Relaxed structures from a DFT study of an adlayer of TaCp on Si-terminated TaSi2(10-12)

They can include metastable forms and reference structures, such as a clean host or a free molecule. Learned potentials proposed many of the starting structures, and made any amorphous part.

A slab (C30H30Si60Ta33), relaxed in rev-vdW-DF2 with the first 45 atoms held:
153
Lattice="14.3049 0 0 -4.6427 10.6756 0 0 0 27.5" pbc="T T F"
Si 10.787 1.638 6
Si 6.519 2.264 6.038
Si -0.298 5.197 6
Si 9.74 5.822 6.038
Si 2.923 8.755 6
Si -1.344 9.381 6.038
Si 13.721 0.529 6.488
Si 2.636 4.087 6.488
Si 5.857 7.646 6.488
Ta 8.317 0.564 6.88
Si 4.068 1.101 6.86
Ta 11.538 4.123 6.88
Si 7.289 4.66 6.86
Ta 0.454 7.681 6.88
Si 10.509 8.218 6.86
Ta 0.257 3.004 7.31
Ta 3.478 6.563 7.31
Ta 6.698 10.121 7.31
Ta 1.67 0.107 7.74
Ta 4.891 3.665 7.74
Ta 8.112 7.224 7.74
Si 9.069 3.049 7.759
Si -2.015 6.607 7.759
Si 1.205 10.166 7.759
Si 12.182 1.921 8.132
Si 1.098 5.48 8.132
Si 4.319 9.038 8.132
Si 6.761 2.045 8.581
Si 2.493 2.671 8.62
Si 9.981 5.604 8.581
Si 5.714 6.229 8.62
Si -1.103 9.162 8.581
Si 8.935 9.788 8.62
Si 9.695 0.936 9.069
Si -1.389 4.494 9.069
Si 1.831 8.053 9.069
Si 0.042 1.508 9.442
Si 3.263 5.067 9.442
Si 6.483 8.625 9.442
Ta 4.291 0.971 9.461
Ta 7.512 4.53 9.461
Ta 10.733 8.088 9.461
Ta 10.536 3.411 9.891
Ta -0.548 6.97 9.891
Ta 2.672 10.528 9.891
Ta 11.954 0.479 10.323
Si 5.065 3.418 10.315
Ta 0.856 4.041 10.29
Ta 4.058 7.639 10.322
Si -2.813 10.547 10.325
Si 8.309 7.011 10.355
Si 8.173 2.324 10.73
Si 11.393 5.876 10.743
Si 0.257 9.447 10.75
Si 5.991 6.032 11.041
Si 2.725 2.416 11.11
Si 12.77 3.042 11.175
Si 1.695 6.61 11.165
Si 4.925 10.155 11.205
Si 9.17 9.568 11.252
Si 5.683 1.28 11.713
Si 8.885 4.94 11.653
Si -2.201 8.503 11.72
Ta 0.336 1.429 11.973
Si 10.345 1.853 12
Ta 3.585 5.01 11.985
Si -0.749 5.391 12.014
Ta 6.773 8.44 12.048
Si 2.34 9.113 12.039
Ta 6.505 3.737 12.433
Ta 3.298 0.264 12.459
Ta 9.812 7.375 12.481
Ta 0.041 7.889 12.826
Ta 7.967 0.905 12.881
Si 1.253 3.81 12.917
Ta 11.114 4.375 12.851
Si 12.25 0.244 13.021
Si 4.157 7.623 12.975
Si 3.827 2.81 13.193
Si -3.761 10.012 13.314
Si 5.813 6.07 13.391
Si 12.937 2.752 13.616
Si 1.88 6.322 13.604
Si 5.095 9.923 13.669
Si 8.758 3.258 13.869
Si -2.304 6.549 13.93
Ta 8.17 5.748 14.086
Si 0.171 9.877 14.348
Ta 5.583 1.593 14.452
Ta 10.64 1.644 14.581
Ta -0.251 5.027 14.606
Ta 2.641 8.962 14.62
Ta -2.105 8.848 14.834
H 9.745 8.089 15.075
H 6.167 4.439 15.287
H 7.125 8.383 15.297
H 1.765 2.78 15.495
C 9.077 7.336 15.472
H 3.431 6.173 15.637
C 7.681 7.519 15.65
C 5.838 3.555 15.805
H 3.628 3.786 15.758
H -0.787 2.174 15.851
C 1.025 3.443 15.937
C -0.362 3.15 16.049
C 4.493 3.195 16.036
H 10.428 5.619 16.039
C 9.433 6.057 16.017
H 0.89 7.118 16.137
C 3.137 7.127 16.069
H 5.722 9.636 16.078
C 10.496 0.007 16.286
H 1.874 0.807 16.27
H 8.412 0.8 16.288
C 7.164 6.352 16.272
C 6.672 2.554 16.36
H 7.75 2.574 16.353
C 1.824 7.593 16.391
H 5.129 8.01 16.444
H 12.714 0.159 16.515
C 11.738 0.634 16.547
C 9.458 0.969 16.489
C 8.241 5.457 16.503
C 4.053 8.121 16.482
C 1.258 4.696 16.552
H 6.131 6.166 16.552
H 9.666 9.589 16.578
C -2.581 10.456 16.567
C -0.998 4.268 16.698
H 2.223 5.143 16.734
C -3.573 9.449 16.711
C 4.488 1.98 16.758
C 5.833 1.568 16.943
C 10.069 2.176 16.924
H 12.255 4.4 16.922
C -1.322 9.861 16.866
H -0.372 10.362 16.912
C 11.457 1.952 16.985
H 8.147 4.503 17.005
C 0.016 5.202 17.017
C 1.948 8.85 17.011
H 3.601 1.501 17.145
C -2.934 8.238 17.082
C 3.319 9.182 17.076
H 9.575 3.098 17.215
C -1.542 8.495 17.164
H 10.885 7.301 17.317
H 12.174 2.624 17.417
H -0.772 7.787 17.439
H 1.132 9.422 17.43
H 6.175 0.699 17.494
H -0.126 6.105 17.596
H 3.739 10.028 17.599

A slab (C35H35Si60Ta34), relaxed in rev-vdW-DF2 with the first 45 atoms held:
164
Lattice="14.3049 0 0 -4.6427 10.6756 0 0 0 27.5" pbc="T T F"
Si 10.787 1.638 6
Si 6.519 2.264 6.038
Si -0.298 5.197 6
Si 9.74 5.822 6.038
Si 2.923 8.755 6
Si -1.344 9.381 6.038
Si 13.721 0.529 6.488
Si 2.636 4.087 6.488
Si 5.857 7.646 6.488
Ta 8.317 0.564 6.88
Si 4.068 1.101 6.86
Ta 11.538 4.123 6.88
Si 7.289 4.66 6.86
Ta 0.454 7.681 6.88
Si 10.509 8.218 6.86
Ta 0.257 3.004 7.31
Ta 3.478 6.563 7.31
Ta 6.698 10.121 7.31
Ta 1.67 0.107 7.74
Ta 4.891 3.665 7.74
Ta 8.112 7.224 7.74
Si 9.069 3.049 7.759
Si -2.015 6.607 7.759
Si 1.205 10.166 7.759
Si 12.182 1.921 8.132
Si 1.098 5.48 8.132
Si 4.319 9.038 8.132
Si 6.761 2.045 8.581
Si 2.493 2.671 8.62
Si 9.981 5.604 8.581
Si 5.714 6.229 8.62
Si -1.103 9.162 8.581
Si 8.935 9.788 8.62
Si 9.695 0.936 9.069
Si -1.389 4.494 9.069
Si 1.831 8.053 9.069
Si 0.042 1.508 9.442
Si 3.263 5.067 9.442
Si 6.483 8.625 9.442
Ta 4.291 0.971 9.461
Ta 7.512 4.53 9.461
Ta 10.733 8.088 9.461
Ta 10.536 3.411 9.891
Ta -0.548 6.97 9.891
Ta 2.672 10.528 9.891
Si 5.046 3.474 10.321
Ta 0.86 4.048 10.305
Si 8.205 7.005 10.331
Ta 4.078 7.6 10.287
Si -2.834 10.583 10.336
Ta 11.931 0.53 10.37
Si 11.441 5.861 10.665
Si 0.337 9.426 10.655
Si 8.251 2.27 10.758
Si 12.77 3.084 11.186
Si 1.72 6.593 11.177
Si 9.186 9.586 11.186
Si 2.739 2.469 11.293
Si 4.921 10.213 11.257
Si 5.941 6.032 11.368
Si 8.979 4.904 11.543
Si 5.717 1.333 11.639
Si -2.187 8.49 11.646
Si 2.455 8.994 11.948
Si -0.742 5.472 11.966
Ta 6.71 8.5 12.038
Ta 0.318 1.409 12.076
Ta 3.54 4.898 12.063
Si 10.299 2.097 12.293
Ta 6.662 3.707 12.336
Ta 9.84 7.307 12.275
Ta 3.402 0.187 12.351
Ta 0.078 8.011 12.801
Ta 11.213 4.65 12.92
Si 4.224 7.415 12.935
Si 12.212 0.42 12.966
Ta 7.897 0.871 12.972
Si 1.112 3.954 12.997
Si 4.618 2.892 13.562
Si -1.211 3.001 13.614
Si 9.717 9.663 13.612
Si 0.879 10.395 13.621
Si 1.829 6.399 13.703
Si -2.243 7.134 13.746
Si 4.973 9.636 13.777
Si 8.645 5.015 14.029
Si 7.829 7.323 13.974
Ta 2.384 1.966 14.169
Ta 5.797 5.745 14.215
Ta -0.47 5.43 14.512
Ta 2.562 8.794 14.507
H 8.971 0.877 14.738
Ta 7.289 9.632 14.979
Ta 6.96 3.371 15.077
H 10.979 1.77 15.245
Ta 10.013 7.2 15.176
C 8.345 1.619 15.328
H -1.342 9.968 15.461
H 9.927 3.221 15.636
H 3.048 5.259 15.577
H 13.529 1.415 15.653
C 2.906 0.248 15.787
C 4.071 5.512 15.841
H -3.92 10.538 15.753
C 1.528 0.558 15.946
C 11.369 1.033 15.93
H 0.879 4.344 15.913
H 4.147 7.782 15.881
C 9.015 2.74 15.969
C 4.618 6.807 15.993
H 6.569 0.407 16.066
C 12.754 0.842 16.148
C 7.236 1.256 16.195
C 3.645 1.385 16.219
H 4.726 1.45 16.233
C 5.081 4.559 16.238
C 5.979 6.702 16.384
H 2.121 7.467 16.39
C 1.419 1.872 16.459
H -0.149 8.769 16.549
C 2.723 2.385 16.628
H 12.748 3.353 16.644
H 4.854 3.552 16.577
C 0.162 4.845 16.616
C 6.265 5.307 16.584
C 10.659 0.064 16.695
H 6.631 7.512 16.692
C 2.077 8.518 16.736
H 0.515 2.397 16.751
H 11.017 4.764 16.786
H 4.939 10.633 16.791
H -1.59 6.857 16.855
H 2.936 3.366 17.04
C 10.742 5.793 16.976
C -2.669 6.899 16.985
C 0.767 9.049 17.062
C 8.275 10.46 17.073
C 8.317 3.038 17.153
C -0.948 4.078 17.179
C 7.2 2.166 17.264
H 7.032 4.957 17.256
C 9.452 6.275 17.321
C -3.416 8.068 17.294
H -3.003 9.068 17.399
C 6.984 9.962 17.395
H 8.557 5.692 17.451
C 9.541 7.669 17.531
H 9.221 10.136 17.485
C 0.718 5.598 17.727
H 1.61 6.214 17.701
C 2.975 8.996 17.775
H 8.601 3.8 17.872
H 8.728 8.283 17.884
H 4.024 8.728 17.885
H 6.456 2.174 18.06
H 6.755 9.165 18.101
C 0.893 9.867 18.172
C -1.102 4.452 18.5
C 2.254 9.829 18.612
H 0.086 10.428 18.644
C -0.071 5.386 18.839
H 12.418 4.104 19.171
H 2.66 10.373 19.465
H 0.066 5.857 19.811

A slab (C35H35Si60Ta34), relaxed in rev-vdW-DF2 with the first 45 atoms held:
164
Lattice="14.3049 0 0 -4.6427 10.6756 0 0 0 27.5" pbc="T T F"
Si 10.787 1.638 6
Si 6.519 2.264 6.038
Si -0.298 5.197 6
Si 9.74 5.822 6.038
Si 2.923 8.755 6
Si -1.344 9.381 6.038
Si 13.721 0.529 6.488
Si 2.636 4.087 6.488
Si 5.857 7.646 6.488
Ta 8.317 0.564 6.88
Si 4.068 1.101 6.86
Ta 11.538 4.123 6.88
Si 7.289 4.66 6.86
Ta 0.454 7.681 6.88
Si 10.509 8.218 6.86
Ta 0.257 3.004 7.31
Ta 3.478 6.563 7.31
Ta 6.698 10.121 7.31
Ta 1.67 0.107 7.74
Ta 4.891 3.665 7.74
Ta 8.112 7.224 7.74
Si 9.069 3.049 7.759
Si -2.015 6.607 7.759
Si 1.205 10.166 7.759
Si 12.182 1.921 8.132
Si 1.098 5.48 8.132
Si 4.319 9.038 8.132
Si 6.761 2.045 8.581
Si 2.493 2.671 8.62
Si 9.981 5.604 8.581
Si 5.714 6.229 8.62
Si -1.103 9.162 8.581
Si 8.935 9.788 8.62
Si 9.695 0.936 9.069
Si -1.389 4.494 9.069
Si 1.831 8.053 9.069
Si 0.042 1.508 9.442
Si 3.263 5.067 9.442
Si 6.483 8.625 9.442
Ta 4.291 0.971 9.461
Ta 7.512 4.53 9.461
Ta 10.733 8.088 9.461
Ta 10.536 3.411 9.891
Ta -0.548 6.97 9.891
Ta 2.672 10.528 9.891
Si 5.042 3.477 10.309
Ta 0.862 4.072 10.317
Si 8.267 7.018 10.333
Ta 4.091 7.6 10.35
Si -2.823 10.547 10.308
Ta 11.944 0.47 10.373
Si 8.157 2.338 10.716
Si 11.398 5.865 10.717
Si 0.327 9.417 10.698
Si 2.748 2.488 11.236
Si 12.78 3.096 11.155
Si 6.004 6.042 11.203
Si 9.19 9.539 11.185
Si 4.899 10.183 11.207
Si 1.676 6.626 11.279
Si 5.618 1.395 11.715
Si 8.847 4.944 11.719
Si -2.205 8.439 11.713
Ta 0.304 1.391 12.003
Si 10.295 1.865 12.001
Ta 3.546 5.011 11.982
Ta 6.73 8.538 11.974
Si 2.487 8.984 12.007
Si -0.719 5.464 12.179
Ta 3.31 0.194 12.42
Ta 6.429 3.827 12.463
Ta 9.765 7.316 12.472
Ta 7.863 0.863 12.817
Ta 11.107 4.357 12.828
Si 1.119 3.828 12.887
Ta 0.081 8.022 12.864
Si 4.544 7.407 13.19
Si 12.228 0.011 13.277
Si -3.869 9.869 13.317
Si 4.029 2.851 13.43
Si 12.787 2.329 13.485
Si 8.641 3.265 13.548
Si 7.121 6.375 13.496
Si -2.215 6.812 13.607
Si 0.906 10.412 13.586
Si 5.079 9.994 13.705
Si 2.287 6.482 13.859
Ta 1.934 1.502 14.342
Ta 2.752 9.01 14.622
Ta 10.552 2.099 14.658
Ta 4.988 5.027 14.7
Ta 8.464 8.513 14.663
H -0.789 4.158 14.917
Ta 2.291 4.234 15.042
H 3.609 0.028 15.435
Ta -3.247 8.442 15.386
H 6.344 2.452 15.524
C -0.026 4.248 15.683
H -3.81 10.614 15.657
H 0.169 6.437 15.752
H 6.333 10.308 15.932
C 5.974 3.346 16.017
H 7.732 4.733 16.027
H 9.755 4.774 16.051
C 0.499 5.477 16.129
H -2.442 5.915 16.145
H 5.902 7.685 16.105
C 2.997 0.351 16.288
C 6.708 4.532 16.316
C 7.045 9.571 16.283
H 0.29 2.148 16.409
C 0.591 3.193 16.413
C 10.083 3.782 16.35
C 6.827 8.181 16.378
H 7.679 0.763 16.468
C 11.429 3.402 16.541
C 4.647 3.527 16.539
H 12.291 4.048 16.471
C -3.039 10.656 16.473
H 13.47 0.157 16.598
C 9.269 2.649 16.644
H 3.898 2.745 16.613
C 1.579 9.758 16.611
C 8.386 9.848 16.607
H 0.619 10.247 16.556
C 2.854 10.379 16.582
H 8.189 2.638 16.67
H -0.966 8.108 16.683
C 3.833 9.355 16.725
C 8.055 7.571 16.767
C 3.162 8.107 16.827
C 1.766 8.366 16.77
H 4.896 9.482 16.83
C 11.466 2.044 16.936
H 3.639 7.14 16.93
H 0.968 7.651 16.891
C 9.05 8.604 16.884
C 10.125 1.575 17.006
H 8.254 6.523 16.953
C -2.644 6.617 16.95
C 5.869 5.4 17.065
H 12.353 1.507 17.244
C 4.612 4.793 17.194
C 1.45 5.197 17.151
C 1.506 3.791 17.329
C -1.828 7.763 17.256
H 9.804 0.622 17.402
H 9.998 8.5 17.446
C 3.483 0.769 17.542
H 6.145 6.333 17.532
H 1.978 5.936 17.742
C 1.274 0.314 17.835
H 4.515 1.018 17.78
H 3.792 5.178 17.783
H 2.113 3.249 18.048
C 10.896 6.327 18.121
H 10.182 5.515 18.232
H 0.3 0.22 18.307
C 2.421 0.764 18.47
C -2.126 8.153 18.585
C -3.089 7.266 19.108
H -1.682 8.996 19.104
H 2.494 1.046 19.52
H 10.767 7.327 20.098

A slab (C35H35Si60Ta34), relaxed in rev-vdW-DF2 with the first 45 atoms held:
164
Lattice="14.3049 0 0 -4.6427 10.6756 0 0 0 27.5" pbc="T T F"
Si 10.787 1.638 6
Si 6.519 2.264 6.038
Si -0.298 5.197 6
Si 9.74 5.822 6.038
Si 2.923 8.755 6
Si -1.344 9.381 6.038
Si 13.721 0.529 6.488
Si 2.636 4.087 6.488
Si 5.857 7.646 6.488
Ta 8.317 0.564 6.88
Si 4.068 1.101 6.86
Ta 11.538 4.123 6.88
Si 7.289 4.66 6.86
Ta 0.454 7.681 6.88
Si 10.509 8.218 6.86
Ta 0.257 3.004 7.31
Ta 3.478 6.563 7.31
Ta 6.698 10.121 7.31
Ta 1.67 0.107 7.74
Ta 4.891 3.665 7.74
Ta 8.112 7.224 7.74
Si 9.069 3.049 7.759
Si -2.015 6.607 7.759
Si 1.205 10.166 7.759
Si 12.182 1.921 8.132
Si 1.098 5.48 8.132
Si 4.319 9.038 8.132
Si 6.761 2.045 8.581
Si 2.493 2.671 8.62
Si 9.981 5.604 8.581
Si 5.714 6.229 8.62
Si -1.103 9.162 8.581
Si 8.935 9.788 8.62
Si 9.695 0.936 9.069
Si -1.389 4.494 9.069
Si 1.831 8.053 9.069
Si 0.042 1.508 9.442
Si 3.263 5.067 9.442
Si 6.483 8.625 9.442
Ta 4.291 0.971 9.461
Ta 7.512 4.53 9.461
Ta 10.733 8.088 9.461
Ta 10.536 3.411 9.891
Ta -0.548 6.97 9.891
Ta 2.672 10.528 9.891
Si 5.038 3.473 10.308
Ta 0.862 4.077 10.32
Si 8.265 7.001 10.325
Ta 4.09 7.625 10.318
Si -2.829 10.555 10.304
Ta 11.945 0.481 10.372
Si 8.181 2.317 10.705
Si 11.396 5.858 10.728
Si 0.291 9.441 10.694
Si 2.733 2.442 11.088
Si 12.791 3.053 11.236
Si 5.973 6.059 11.244
Si 1.688 6.645 11.247
Si 9.188 9.55 11.199
Si 4.913 10.199 11.173
Si 5.602 1.364 11.696
Si -2.231 8.466 11.679
Si 8.849 4.9 11.808
Ta 0.349 1.42 11.947
Si 10.339 1.859 12.041
Ta 3.501 4.96 11.999
Ta 6.748 8.542 12.018
Si 2.455 8.999 11.998
Si -0.718 5.47 12.263
Ta 6.441 3.789 12.432
Ta 3.221 0.207 12.461
Ta 9.752 7.31 12.467
Ta 7.858 0.87 12.807
Ta 0.054 8.049 12.821
Si 1.107 3.915 12.922
Ta 11.153 4.335 12.87
Si 4.374 7.589 13.021
Si 12.306 0.11 13.248
Si 3.609 2.646 13.297
Si -3.794 9.905 13.322
Si 7.431 6.384 13.435
Si -2.254 6.879 13.522
Si 5.138 10.107 13.641
Si 0.825 10.419 13.591
Si 13.13 2.397 13.815
Si 8.613 3.264 13.817
Si 2.102 6.542 13.823
Ta 5.155 5.352 14.282
H 5.778 2.172 14.512
Ta 1.374 1.872 14.569
Ta 2.751 9.151 14.614
Ta 10.697 2.078 14.662
Ta 8.582 8.504 14.735
C 5.948 3.231 14.771
Ta 2.537 4.311 15.059
C 7.329 3.602 15.28
H 3.555 0.457 15.396
Ta -2.977 8.537 15.412
H -1.391 5.885 15.457
H 5.927 9.698 15.645
H -3.841 10.651 15.727
C 4.945 3.741 15.792
H -0.419 4.158 15.906
C 6.955 4.908 15.938
H 6.999 1.143 16.145
H 7.658 2.901 16.071
H 12.025 4.472 16.081
H 0.768 6.542 16.126
C -1.791 6.656 16.108
H -0.135 8.156 16.078
C 6.791 9.259 16.116
H 12.859 0.302 16.335
C 2.966 0.61 16.301
H 4.296 3.005 16.28
H 9.361 4.377 16.314
H 7.701 5.614 16.273
H 6.148 7.159 16.267
C 7.166 0.1 16.389
C 11.451 3.611 16.36
C 0.522 4.366 16.395
C 6.914 7.902 16.448
C 1.597 0.179 16.496
C 10.047 3.563 16.51
C 5.676 4.773 16.52
C 1.167 5.615 16.491
C -1.043 7.796 16.545
C 7.99 9.933 16.476
H 4.724 10.623 16.481
C 1.509 9.807 16.617
H 0.444 9.999 16.615
C 3.773 10.132 16.563
C 11.98 2.35 16.74
H 13.038 2.118 16.81
H 10.532 5.863 16.826
C 11.303 6.615 16.872
C 3.547 8.772 16.902
C 9.701 2.274 16.979
C 1.37 3.382 16.972
C 8.201 7.707 17.012
C 2.141 8.583 16.952
C 10.891 1.524 17.124
H 4.314 8.039 17.128
C 8.857 8.973 17.054
H 1.093 2.355 17.194
C 2.404 5.43 17.189
H 8.713 1.93 17.257
H 5.271 5.358 17.347
H 1.628 7.7 17.294
H 8.607 6.789 17.426
C 2.512 4.055 17.496
H 3.116 6.202 17.459
H 10.964 0.534 17.554
C 3.466 0.997 17.556
C -1.745 8.399 17.604
H 9.744 9.211 17.605
H 4.497 1.286 17.761
C -2.939 7.674 17.808
C 1.29 0.405 17.888
H 3.32 3.582 18.045
H -1.45 9.298 18.137
H 0.314 0.308 18.358
C 2.438 0.87 18.52
H 10.634 7.874 18.584
H 2.517 1.128 19.576

A slab (C35H35Si60Ta34), relaxed in rev-vdW-DF2 with the first 45 atoms held:
164
Lattice="14.3049 0 0 -4.6427 10.6756 0 0 0 27.5" pbc="T T F"
Si 10.787 1.638 6
Si 6.519 2.264 6.038
Si -0.298 5.197 6
Si 9.74 5.822 6.038
Si 2.923 8.755 6
Si -1.344 9.381 6.038
Si 13.721 0.529 6.488
Si 2.636 4.087 6.488
Si 5.857 7.646 6.488
Ta 8.317 0.564 6.88
Si 4.068 1.101 6.86
Ta 11.538 4.123 6.88
Si 7.289 4.66 6.86
Ta 0.454 7.681 6.88
Si 10.509 8.218 6.86
Ta 0.257 3.004 7.31
Ta 3.478 6.563 7.31
Ta 6.698 10.121 7.31
Ta 1.67 0.107 7.74
Ta 4.891 3.665 7.74
Ta 8.112 7.224 7.74
Si 9.069 3.049 7.759
Si -2.015 6.607 7.759
Si 1.205 10.166 7.759
Si 12.182 1.921 8.132
Si 1.098 5.48 8.132
Si 4.319 9.038 8.132
Si 6.761 2.045 8.581
Si 2.493 2.671 8.62
Si 9.981 5.604 8.581
Si 5.714 6.229 8.62
Si -1.103 9.162 8.581
Si 8.935 9.788 8.62
Si 9.695 0.936 9.069
Si -1.389 4.494 9.069
Si 1.831 8.053 9.069
Si 0.042 1.508 9.442
Si 3.263 5.067 9.442
Si 6.483 8.625 9.442
Ta 4.291 0.971 9.461
Ta 7.512 4.53 9.461
Ta 10.733 8.088 9.461
Ta 10.536 3.411 9.891
Ta -0.548 6.97 9.891
Ta 2.672 10.528 9.891
Ta 11.946 0.484 10.345
Si 5.04 3.48 10.32
Ta 0.866 4.083 10.326
Si 8.236 6.99 10.317
Ta 4.083 7.63 10.341
Si -2.822 10.576 10.3
Si 8.19 2.303 10.739
Si 11.391 5.864 10.708
Si 0.29 9.438 10.665
Si 2.774 2.498 11.226
Si 12.779 3.099 11.176
Si 1.701 6.633 11.241
Si 9.203 9.553 11.174
Si 4.931 10.22 11.15
Si 5.926 6.064 11.306
Si 5.674 1.362 11.706
Si 8.856 4.93 11.748
Si -2.235 8.494 11.66
Ta 0.288 1.386 12.014
Ta 3.503 4.956 12.04
Ta 6.806 8.524 11.95
Si 2.418 8.977 11.973
Si 10.358 1.817 12.168
Si -0.733 5.471 12.206
Ta 3.288 0.246 12.433
Ta 6.506 3.773 12.43
Ta 9.77 7.31 12.4
Ta 0.026 8.074 12.804
Ta 7.929 0.766 12.852
Si 1.081 3.812 12.925
Ta 11.143 4.395 12.864
Si 12.277 0.202 13.03
Si 4.609 8.891 13.172
Si -3.801 9.84 13.296
Si 7.204 6.291 13.438
Si 4.087 2.756 13.464
Si -2.265 6.946 13.543
Si 12.919 2.506 13.605
Si 8.72 3.234 13.608
Si 0.861 10.434 13.597
Si 1.658 6.402 13.778
Si 3.947 6.581 14.186
Ta 1.809 1.542 14.371
Ta 8.355 8.504 14.477
Ta 2.562 8.9 14.676
Ta 10.744 2.414 14.863
Ta 5.318 4.602 14.878
Ta 2.43 4.274 14.979
H 5.883 10.201 15.021
H -1.599 5.8 15.441
H -0.614 4.019 15.494
Ta -3.272 8.428 15.467
H -1.197 10.637 15.516
C 6.611 9.629 15.593
H 0.651 0.014 15.678
H 7.493 2.675 15.729
H 5.667 7.628 15.729
H 12.897 0.445 15.883
H 7.999 5.298 15.981
H 10.106 5.636 15.965
C 6.483 8.291 15.998
C 7.879 10.118 16.032
C 0.291 4.138 16.085
C -2.154 6.497 16.063
H 6.908 0.878 16.212
C 6.858 3.39 16.234
H 0.477 6.329 16.239
C 2.823 0.229 16.38
C 7.139 4.777 16.388
C 10.776 6.334 16.445
C 0.875 5.357 16.482
H 4.616 10.287 16.509
C 2.404 10.51 16.459
C -3.242 10.608 16.505
H 0.82 2.038 16.64
C 1.115 3.08 16.559
C 3.644 9.838 16.613
C 7.667 7.928 16.689
C 1.365 9.566 16.681
H 0.302 9.76 16.654
H 5.066 2.181 16.814
C 5.588 3.131 16.808
H -0.596 7.935 16.818
C 8.519 9.069 16.75
C 11.404 3.542 16.903
H 12.005 4.436 16.877
C -1.597 7.53 16.885
C 3.378 8.482 16.94
C 11.918 2.227 17.032
C 9.991 3.461 16.979
H 9.292 4.28 16.994
C 1.968 8.322 16.988
H 12.972 1.983 17.119
C 6.056 5.359 17.107
H 7.889 6.971 17.14
C 10.815 1.349 17.214
C 9.631 2.108 17.165
C 2.046 5.067 17.246
H 4.112 7.712 17.152
H 8.626 1.731 17.318
C 2.185 3.662 17.308
H 1.444 7.437 17.307
H 10.876 0.296 17.449
C 5.115 4.347 17.368
H 9.365 9.187 17.405
H 5.962 6.379 17.454
C 10.549 7.169 17.565
C 3.286 0.559 17.665
H 2.712 5.8 17.689
H 2.926 3.08 17.838
C -2.589 7.927 17.812
C 1.038 0.256 17.868
H 4.324 0.702 17.956
H 4.242 4.482 17.985
H 9.631 7.24 18.136
H 0.029 0.273 18.275
C 2.189 0.594 18.559
H -2.48 8.712 18.555
H 2.243 0.853 19.616
